Relaxed structures from a DFT study of these cases:
- the reaction Mg* + N2H4(g) → Mg(N2H4)* at a top Mg atom (originally bonded to 5 Cl) on MgCl2(10-14)
- the reaction Mg(N2H4)* + 2 Cl* → Mg vacancy + MgCl2(N2H4)(g) at a top Mg atom (originally bonded to 5 Cl) on MgCl2(10-14)
- the reaction Mg* + 2 Cl* → Mg vacancy + MgCl2(g) at a top Mg atom (originally bonded to 5 Cl) on MgCl2(10-14)
- the reaction Mg* + 2 Cl* + N2H4(g) → Mg vacancy + MgCl2(N2H4)(g) at a top Mg atom (originally bonded to 5 Cl) on MgCl2(10-14)
- the etch reaction MgCl2(s) + N2H4(g) → MgCl2(N2H4)(g) of bulk MgCl2 (R-3m)
- a top Mg atom (originally bonded to 5 Cl) carrying 1 N2H4 on MgCl2(10-14)

They can include metastable forms and reference structures, such as a clean host or a free molecule. Learned potentials proposed many of the starting structures, and made any amorphous part.

A slab (48 Cl, 4 H, 24 Mg and 2 N atoms), relaxed in r2SCAN+rVV10 with the first 18 atoms held:
78
Lattice="13.0282 0 0 -5.1109 11.9838 0 0 0 27.5" pbc="T T F"
Cl 9.892 1.832 6.002
Cl 6.869 3.83 6.003
Cl 3.846 5.826 6.003
Cl 0.823 7.823 6.002
Cl -2.2 9.82 6
Cl 7.805 11.818 6
Cl 5.068 1.102 6.438
Cl 2.045 3.099 6.439
Cl -0.978 5.096 6.438
Cl 9.027 7.093 6.437
Cl 6.004 9.091 6.437
Cl 2.981 11.088 6.437
Mg 7.574 1.609 6.532
Mg 4.551 3.606 6.533
Mg 1.528 5.603 6.533
Mg -1.496 7.6 6.531
Mg 8.51 9.597 6.531
Mg 5.486 11.595 6.531
Mg 4.964 0.94 8.917
Mg 1.928 2.929 8.92
Mg -1.091 4.925 8.928
Mg 8.916 6.919 8.919
Mg 5.896 8.931 8.915
Mg 2.875 10.928 8.919
Cl 2.512 0.509 8.963
Cl 7.436 1.394 8.96
Cl -0.527 2.506 8.993
Cl 4.404 3.388 8.957
Cl 9.491 4.495 8.993
Cl 1.379 5.381 8.959
Cl 6.461 6.507 8.962
Cl -1.642 7.377 8.958
Cl 3.443 8.506 8.965
Cl 8.367 9.377 8.955
Cl 0.424 10.501 8.966
Cl 5.344 11.384 8.959
Cl 4.901 0.841 11.433
Cl 1.878 2.834 11.434
Cl 6.942 3.97 11.422
Cl 3.92 5.962 11.433
Cl 8.849 6.836 11.433
Cl 0.909 7.952 11.436
Cl 5.83 8.835 11.432
Cl -2.103 9.941 11.433
Cl 2.81 10.829 11.436
Cl 7.907 11.94 11.421
Mg 2.453 0.415 11.474
Mg -0.586 2.411 11.519
Mg 9.426 4.403 11.519
Cl -1.149 4.839 11.457
Mg 6.399 6.417 11.475
Mg 3.38 8.414 11.479
Mg 0.364 10.406 11.479
Cl 9.987 1.974 11.609
Mg 6.772 3.748 13.828
Mg 7.768 11.696 13.827
Mg 3.766 5.736 13.851
Mg 0.757 7.725 13.853
Mg -2.252 9.712 13.851
Cl 2.358 0.218 13.961
Cl -0.577 2.21 13.998
Cl 9.238 4.333 13.998
Cl 6.255 6.252 13.961
Cl 3.255 8.236 13.97
Cl 0.25 10.222 13.97
Mg 9.861 1.785 14.136
Cl 7.439 1.515 14.321
Cl 5.452 11.434 14.32
Cl 4.461 3.518 14.392
Cl 1.451 5.506 14.398
Cl -1.556 7.493 14.398
Cl 8.463 9.48 14.392
N 10.048 2.063 16.262
H 11.018 2.077 16.569
H 9.684 2.961 16.572
H 9.755 0.174 16.785
H 8.424 1.055 16.787
N 9.388 1.063 17.119

A slab (48 Cl, 4 H, 24 Mg and 2 N atoms), relaxed in r2SCAN+rVV10 with the first 18 atoms held:
78
Lattice="13.0282 0 0 -5.1109 11.9838 0 0 0 27.5" pbc="T T F"
Cl 9.892 1.832 6.002
Cl 6.869 3.83 6.003
Cl 3.846 5.826 6.003
Cl 0.823 7.823 6.002
Cl -2.2 9.82 6
Cl 7.805 11.818 6
Cl 5.068 1.102 6.438
Cl 2.045 3.099 6.439
Cl -0.978 5.096 6.438
Cl 9.027 7.093 6.437
Cl 6.004 9.091 6.437
Cl 2.981 11.088 6.437
Mg 7.574 1.609 6.532
Mg 4.551 3.606 6.533
Mg 1.528 5.603 6.533
Mg -1.496 7.6 6.531
Mg 8.51 9.597 6.531
Mg 5.486 11.595 6.531
Mg 4.962 0.938 8.916
Mg 1.928 2.927 8.92
Mg -1.089 4.926 8.928
Mg 8.915 6.92 8.918
Mg 5.896 8.932 8.916
Mg 2.875 10.929 8.919
Cl 2.512 0.509 8.964
Cl 7.436 1.394 8.96
Cl -0.528 2.506 8.994
Cl 4.404 3.387 8.956
Cl 9.491 4.495 8.99
Cl 1.38 5.38 8.958
Cl 6.461 6.508 8.961
Cl -1.642 7.377 8.957
Cl 3.444 8.507 8.966
Cl 8.367 9.377 8.955
Cl 0.424 10.501 8.966
Cl 5.344 11.385 8.959
Cl 4.9 0.84 11.434
Cl 1.88 2.834 11.433
Cl 6.944 3.967 11.415
Cl 3.921 5.962 11.432
Cl 8.848 6.836 11.431
Cl 0.909 7.951 11.437
Cl 5.83 8.835 11.433
Cl -2.104 9.941 11.431
Cl 2.809 10.83 11.437
Cl 7.904 11.941 11.426
Mg 2.452 0.415 11.479
Mg -0.586 2.412 11.52
Mg 9.428 4.404 11.512
Cl -1.148 4.84 11.455
Mg 6.398 6.417 11.473
Mg 3.38 8.416 11.48
Mg 0.363 10.405 11.48
Cl 9.987 1.978 11.618
Mg 6.765 3.736 13.815
Mg -2.255 9.71 13.849
Mg 7.76 11.697 13.834
Mg 3.766 5.736 13.85
Mg 0.76 7.728 13.855
Cl 2.356 0.215 13.964
Cl -0.563 2.218 13.997
Cl 9.234 4.343 13.994
Cl 6.255 6.242 13.961
Cl 3.258 8.236 13.969
Cl 0.246 10.221 13.968
Mg 9.861 1.806 14.151
Cl 7.447 1.517 14.343
Cl 4.457 3.513 14.389
Cl 1.453 5.508 14.4
Cl -1.554 7.491 14.399
Cl 8.459 9.476 14.383
Cl 5.455 11.462 14.355
N 10.155 2.173 16.26
H 10.982 2.747 16.406
H 10.384 1.292 16.716
H 8.25 2.326 16.786
H 9.028 3.73 16.762
N 9.109 2.774 17.101

A slab (48 Cl, 4 H, 24 Mg and 2 N atoms), relaxed in r2SCAN+rVV10 with the first 18 atoms held:
78
Lattice="13.0282 0 0 -5.1109 11.9838 0 0 0 27.5" pbc="T T F"
Cl 9.892 1.832 6.002
Cl 6.869 3.83 6.003
Cl 3.846 5.826 6.003
Cl 0.823 7.823 6.002
Cl -2.2 9.82 6
Cl 7.805 11.818 6
Cl 5.068 1.102 6.438
Cl 2.045 3.099 6.439
Cl -0.978 5.096 6.438
Cl 9.027 7.093 6.437
Cl 6.004 9.091 6.437
Cl 2.981 11.088 6.437
Mg 7.574 1.609 6.532
Mg 4.551 3.606 6.533
Mg 1.528 5.603 6.533
Mg -1.496 7.6 6.531
Mg 8.51 9.597 6.531
Mg 5.486 11.595 6.531
Mg 4.964 0.941 8.917
Mg 1.927 2.927 8.92
Mg -1.091 4.925 8.929
Mg 8.915 6.918 8.919
Mg 5.896 8.931 8.916
Mg 2.876 10.931 8.92
Cl 2.513 0.509 8.964
Cl 7.437 1.396 8.96
Cl -0.529 2.505 8.995
Cl 4.404 3.388 8.957
Cl 9.491 4.493 8.995
Cl 1.379 5.38 8.958
Cl 6.461 6.507 8.962
Cl -1.642 7.376 8.957
Cl 3.444 8.508 8.965
Cl 8.367 9.377 8.954
Cl 0.425 10.502 8.963
Cl 5.345 11.385 8.959
Cl 4.901 0.841 11.434
Cl 1.879 2.833 11.432
Cl 6.942 3.968 11.425
Cl 3.921 5.964 11.429
Cl 8.848 6.838 11.43
Cl 0.909 7.951 11.437
Cl 5.831 8.836 11.432
Cl -2.102 9.941 11.43
Cl 2.809 10.832 11.436
Cl 7.906 11.94 11.425
Mg 2.453 0.415 11.477
Mg -0.588 2.41 11.521
Mg 9.427 4.404 11.52
Cl -1.147 4.84 11.456
Mg 6.399 6.418 11.475
Mg 3.381 8.417 11.478
Mg 0.364 10.405 11.475
Cl 9.987 1.976 11.638
Mg 6.776 3.755 13.832
Mg 3.768 5.739 13.847
Mg -2.249 9.709 13.848
Mg 7.764 11.686 13.831
Mg 0.768 7.736 13.856
Cl 2.357 0.212 13.964
Cl -0.551 2.22 13.997
Cl 9.231 4.364 13.993
Cl 6.251 6.255 13.964
Cl 3.26 8.24 13.965
Cl 0.25 10.227 13.964
Mg 9.884 1.784 14.177
Cl 7.471 1.549 14.404
Cl 4.458 3.514 14.372
Cl 1.456 5.515 14.409
Cl -1.543 7.494 14.413
Cl 8.467 9.466 14.378
Cl 5.466 11.456 14.366
N 10.289 2.307 16.245
H 10.587 3.281 16.214
H 11.093 1.766 16.548
H 8.362 2.146 16.728
N 9.249 2.094 17.218
H 9.277 2.824 17.919

A molecule (2 Cl, 4 H, 1 Mg and 2 N atoms), relaxed in r2SCAN+rVV10:
9
pbc="F F F"
Mg -1.134 -0.048 1.162
Cl -2.654 0.256 -0.427
Cl -0.619 -0.365 3.282
N 0.678 0.206 0.06
N 0.533 -0.518 -1.18
H 1.44 -0.221 0.578
H 0.931 1.182 -0.088
H 1.219 -0.194 -1.853
H -0.395 -0.298 -1.534
